Relaxed point defects in GaAlSb2 (R3m)

Each is one defect in a periodic cell, named by the atoms that it adds and removes. Nearby atoms may have rearranged, and its site needn't be the most stable one. Unless it was free, the lattice is the bulk crystal's, which may come from another functional.

Sr in place of one Ga atom (Al12Ga11Sb24Sr, charge -1), loosely relaxed in r2SCAN:
48
Lattice="-8.7081 2.5138 -7.1055 -2.177 -8.7983 -7.1055 -10.8851 1.2569 7.1055" pbc="T T T"
Sb -10.926 -6.448 -11.235
Al -10.892 -3.88 -10.44
Sb -4.584 -7.686 -8.13
Sb -6.566 -3.635 -8.066
Sb -15.111 -3.82 -8.015
Sb -8.768 0.427 -7.897
Sb -10.822 -3.673 -7.836
Ga -4.542 -5.099 -7.278
Ga -17.252 -5.088 -7.178
Ga -8.622 -4.991 -7.152
Ga -6.703 -1.104 -7.183
Ga -12.974 -5.033 -7.055
Ga -15.221 -1.324 -7.124
Ga -10.783 -1.094 -7.098
Sb -4.338 -5.13 -4.507
Sb -17.466 -5.05 -4.532
Sb -8.642 -5.024 -4.517
Sb -19.631 -1.278 -4.465
Sb -15.249 -1.302 -4.474
Sb -6.534 -1.287 -4.501
Sb -13.072 -5.101 -4.414
Sb -10.906 -1.272 -4.43
Sb -13.069 2.435 -4.44
Al -10.796 -6.301 -3.671
Al -6.516 -6.351 -3.587
Al -15.333 -6.332 -3.644
Al -13.068 -2.57 -3.589
Al -4.394 -2.603 -3.594
Al -17.44 -2.543 -3.62
Al -8.702 -2.516 -3.591
Al -15.254 1.213 -3.562
Al -6.502 1.182 -3.486
Al -10.951 1.181 -3.404
Sb -10.542 -6.285 -1.084
Sb -13.054 -2.602 -0.919
Sb -4.376 -2.596 -0.911
Sb -8.597 -2.426 -0.919
Sb -15.261 1.192 -0.894
Sb -10.967 1.215 -0.769
Sb -6.548 1.271 -0.832
Ga -10.679 -3.748 -0.125
Ga -13.133 -0.102 0.041
Ga -4.481 -0.095 0.006
Ga -8.726 0.045 0.023
Sr -12.987 -5.759 0.615
Sb -13.107 -0.081 2.664
Sb -8.738 -0.058 2.666
Al -10.928 -1.276 3.669
